Relaxed surfaces of IrMoO6 (P21/c)

Miller indices refer to the conventional cell with roughly a = 5.3 Å, b = 5.4 Å, c = 9.3 Å, beta = 125.1°. A slab's termination, or an adsorbate's site, needn't be the most stable one. Unless it was free, the lattice is the bulk crystal's, which may come from another functional.

A (001) slab (4 Ir, 4 Mo and 24 O atoms), relaxed in r2SCAN:
32
Lattice="5.2029 0 0 0 5.2547 0 0 0 29.4455" pbc="T T F"
O 2.38 2.653 7.06
O 3.8 1.108 8.714
O 4.14 3.801 8.72
Ir 2.624 2.625 8.807
O 1.141 1.433 9.083
O 1.462 4.13 9.083
Mo 5.18 5.248 9.28
O 2.874 2.598 10.848
O 4.881 5.221 10.996
O 1.1 1.507 12.637
Mo 2.604 2.635 12.605
O 1.475 4.13 12.634
Ir 5.197 0.009 12.978
O 3.686 1.137 13.046
O 4.073 3.748 13.045
O 0.297 0.045 14.746
O 2.305 2.672 14.698
O 3.733 1.121 16.399
O 4.119 3.764 16.398
Ir 2.608 2.637 16.466
Mo 5.201 0.007 16.839
O 1.127 1.502 16.81
O 1.503 4.135 16.807
O 2.925 2.594 18.448
O 4.932 5.225 18.596
Mo 2.626 2.62 20.165
O 1.141 1.502 20.361
O 1.462 4.06 20.361
Ir 5.182 5.253 20.638
O 3.666 1.173 20.724
O 4.005 3.735 20.731
O 0.222 0.026 22.384

A (001) slab (4 Ir, 4 Mo and 24 O atoms), relaxed in RPBE:
32
Lattice="5.3862 0 0 0 5.3861 0 0 0 29.8087" pbc="T T F"
O 2.691 2.692 7.116
Ir 2.693 2.691 8.901
O 1.314 1.312 8.981
O 4.072 1.312 8.978
O 1.314 4.07 8.982
O 4.073 4.07 8.979
Mo 0 5.384 9.327
O 2.695 2.691 10.978
O 5.384 0 11.084
Mo 2.693 2.692 12.787
O 1.349 1.345 12.978
O 4.04 1.348 12.981
O 1.346 4.037 12.976
O 4.037 4.039 12.978
Ir 0 5.385 13.106
O 2.692 2.695 14.878
O 0.002 5.384 14.931
Ir 2.693 2.693 16.702
O 1.347 1.344 16.83
O 4.042 1.347 16.828
O 1.344 4.039 16.833
O 4.039 4.042 16.831
Mo 0 0.001 17.022
O 2.695 2.691 18.725
O 5.385 0.004 18.83
Mo 2.693 2.695 20.481
O 1.38 1.381 20.83
O 4.008 1.382 20.832
O 1.379 4.009 20.825
O 4.007 4.01 20.827
Ir 0 0.002 20.907
O 0.001 5.385 22.693

A (001) slab (2 Ir, 2 Mo and 12 O atoms), relaxed in RPBE:
16
Lattice="5.3862 0 0 0 5.3861 0 0 0 22.1905" pbc="T T F"
O 2.693 2.693 7.135
Ir 2.693 2.693 8.917
O 1.314 1.314 9.036
O 4.073 1.314 9.036
O 1.314 4.072 9.036
O 4.072 4.072 9.036
Mo 0 0 9.414
O 2.693 2.692 11.016
O 0 0 11.175
Mo 2.693 2.693 12.776
O 1.379 1.379 13.155
O 4.007 1.379 13.155
O 1.379 4.007 13.154
O 4.007 4.007 13.154
Ir 0 0 13.274
O 0 5.385 15.056

A (001) slab with H added as an adsorbate (1 H, 2 Ir, 2 Mo and 12 O atoms, net moment 1 μB), relaxed in RPBE with the first 9 atoms held:
17
Lattice="0 5.3861 0 -5.3862 0 0 0 0 22.1905" pbc="T T F"
O -2.693 2.693 5.885
Ir -2.693 2.693 7.667
O -4.072 1.314 7.786
O -1.314 1.314 7.786
O -4.072 4.072 7.786
O -1.314 4.072 7.786
Mo 0 0 8.164
O -2.693 2.692 9.766
O 0 0 9.925
Mo -2.707 2.707 11.531
O -4.037 1.363 11.865
O -3.998 3.996 11.937
O -1.366 4.04 11.864
Ir -0.011 0.01 11.961
O -1.404 1.407 11.996
O -5.369 5.37 13.893
H -0.639 0.647 14.188

A (001) slab with OH added as an adsorbate (1 H, 2 Ir, 2 Mo and 13 O atoms, net moment 1 μB), relaxed in RPBE with the first 9 atoms held:
18
Lattice="0 5.3861 0 -5.3862 0 0 0 0 22.1905" pbc="T T F"
O -2.693 2.693 5.885
Ir -2.693 2.693 7.667
O -4.072 1.314 7.786
O -1.314 1.314 7.786
O -4.072 4.072 7.786
O -1.314 4.072 7.786
Mo 0 0 8.164
O -2.693 2.692 9.766
O 0 0 9.925
Mo -2.664 2.737 11.524
Ir -5.377 0.028 11.95
O -1.384 1.37 11.883
O -1.352 3.994 11.892
O -3.973 4.064 11.881
O -4.011 1.456 12.08
H -4.551 1.627 13.844
O -0.061 5.349 13.884
O -5.041 1.134 14.561

A (001) slab with N added as an adsorbate (2 Ir, 2 Mo, 1 N and 12 O atoms), relaxed in RPBE with the first 9 atoms held:
17
Lattice="0 5.3861 0 -5.3862 0 0 0 0 22.1905" pbc="T T F"
O -2.693 2.693 5.885
Ir -2.693 2.693 7.667
O -4.072 1.314 7.786
O -1.314 1.314 7.786
O -4.072 4.072 7.786
O -1.314 4.072 7.786
Mo 0 0 8.164
O -2.693 2.692 9.766
O 0 0 9.925
Mo -2.49 2.608 11.522
O -4.468 1.812 11.716
O -1.727 1.051 11.886
O -1.214 3.784 11.971
Ir -0.076 5.374 12.033
O -3.945 4.044 12.083
N -4.066 2.791 12.8
O -0.027 0.129 13.803

A (001) slab with N added as an adsorbate (2 Ir, 2 Mo, 1 N and 12 O atoms, net moment 2.1 μB), relaxed in RPBE with the first 9 atoms held:
17
Lattice="0 5.3861 0 -5.3862 0 0 0 0 22.1905" pbc="T T F"
O -2.693 2.693 5.885
Ir -2.693 2.693 7.667
O -4.072 1.314 7.786
O -1.314 1.314 7.786
O -4.072 4.072 7.786
O -1.314 4.072 7.786
Mo 0 0 8.164
O -2.693 2.692 9.766
O 0 0 9.925
Mo -2.816 2.883 11.508
O -3.796 4.322 11.767
Ir -5.382 0.02 11.94
O -4.091 1.61 11.919
O -1.23 3.76 11.944
O -1.529 1.181 12.594
O -0.268 0.242 13.938
N -1.287 1.028 13.887

A (001) slab (2 Ir, 2 Mo and 12 O atoms), relaxed in RPBE with the first 9 atoms held:
16
Lattice="0 5.3861 0 -5.3862 0 0 0 0 22.1905" pbc="T T F"
O -2.693 2.693 5.885
Ir -2.693 2.693 7.667
O -4.072 1.314 7.786
O -1.314 1.314 7.786
O -4.072 4.072 7.786
O -1.314 4.072 7.786
Mo 0 0 8.164
O -2.693 2.692 9.766
O 0 0 9.925
Mo -2.696 2.692 11.526
O -4.01 1.379 11.903
O -1.382 1.378 11.905
O -4.008 4.007 11.904
O -1.38 4.006 11.903
Ir -0.003 -0.001 12.023
O -0.001 5.384 13.804

A (001) slab with O added as an adsorbate (2 Ir, 2 Mo and 13 O atoms, net moment 2.1 μB), relaxed in RPBE with the first 9 atoms held:
17
Lattice="0 5.3861 0 -5.3862 0 0 0 0 22.1905" pbc="T T F"
O -2.693 2.693 5.885
Ir -2.693 2.693 7.667
O -4.072 1.314 7.786
O -1.314 1.314 7.786
O -4.072 4.072 7.786
O -1.314 4.072 7.786
Mo 0 0 8.164
O -2.693 2.692 9.766
O 0 0 9.925
Mo -2.721 2.691 11.538
O -4.013 1.376 11.915
O -1.381 1.388 11.944
O -4.014 4.002 11.924
O -1.383 4.007 11.939
Ir -0.027 5.385 11.976
O -5.38 5.385 13.941
O -1.106 0.024 14.558

A (001) slab with CO added as an adsorbate (1 C, 2 Ir, 2 Mo and 13 O atoms, net moment 1.7 μB), relaxed in RPBE with the first 9 atoms held:
18
Lattice="0 5.3861 0 -5.3862 0 0 0 0 22.1905" pbc="T T F"
O -2.693 2.693 5.885
Ir -2.693 2.693 7.667
O -4.072 1.314 7.786
O -1.314 1.314 7.786
O -4.072 4.072 7.786
O -1.314 4.072 7.786
Mo 0 0 8.164
O -2.693 2.692 9.766
O 0 0 9.925
Mo -2.536 2.538 11.523
O -1.295 1.311 11.825
O -3.922 1.317 11.877
O -1.33 3.937 11.877
Ir -5.326 5.327 11.934
O -3.956 3.94 12.372
C -4.112 4.109 13.791
O -5.043 5.044 13.914
O -3.476 3.479 14.59

A (001) slab with Cl added as an adsorbate (1 Cl, 2 Ir, 2 Mo and 12 O atoms, net moment 1 μB), relaxed in RPBE with the first 9 atoms held:
17
Lattice="0 5.3861 0 -5.3862 0 0 0 0 22.1905" pbc="T T F"
O -2.693 2.693 5.885
Ir -2.693 2.693 7.667
O -4.072 1.314 7.786
O -1.314 1.314 7.786
O -4.072 4.072 7.786
O -1.314 4.072 7.786
Mo 0 0 8.164
O -2.693 2.692 9.766
O 0 0 9.925
Mo -2.694 2.723 11.531
Ir -0.001 0.028 11.946
O -4.005 1.382 11.926
O -1.379 1.381 11.924
O -4.008 4.018 11.888
O -1.382 4.015 11.894
O -0.005 5.293 13.883
Cl -5.366 1.34 14.799

A (001) slab with C added as an adsorbate (1 C, 2 Ir, 2 Mo and 12 O atoms, net moment 1.1 μB), relaxed in RPBE with the first 9 atoms held:
17
Lattice="0 5.3861 0 -5.3862 0 0 0 0 22.1905" pbc="T T F"
O -2.693 2.693 5.885
Ir -2.693 2.693 7.667
O -4.072 1.314 7.786
O -1.314 1.314 7.786
O -4.072 4.072 7.786
O -1.314 4.072 7.786
Mo 0 0 8.164
O -2.693 2.692 9.766
O 0 0 9.925
Mo -2.912 2.897 11.497
O -4.155 4.108 11.63
Ir -0.092 0.087 12.054
O -3.785 1.409 12.127
O -1.444 3.795 12.133
O -0.836 0.843 13.401
O -2.434 2.982 15.955
C -1.663 2.549 16.675

A (001) slab with C added as an adsorbate (1 C, 2 Ir, 2 Mo and 12 O atoms, net moment 2.1 μB), relaxed in RPBE with the first 9 atoms held:
17
Lattice="0 5.3861 0 -5.3862 0 0 0 0 22.1905" pbc="T T F"
O -2.693 2.693 5.885
Ir -2.693 2.693 7.667
O -4.072 1.314 7.786
O -1.314 1.314 7.786
O -4.072 4.072 7.786
O -1.314 4.072 7.786
Mo 0 0 8.164
O -2.693 2.692 9.766
O 0 0 9.925
Mo -2.695 2.692 11.52
O -4.002 1.381 11.913
O -1.384 1.384 11.914
O -4.005 3.999 11.913
O -1.387 4.002 11.913
Ir -0.002 5.385 11.864
O -0.007 5.385 14.011
C -0.021 5.385 15.159
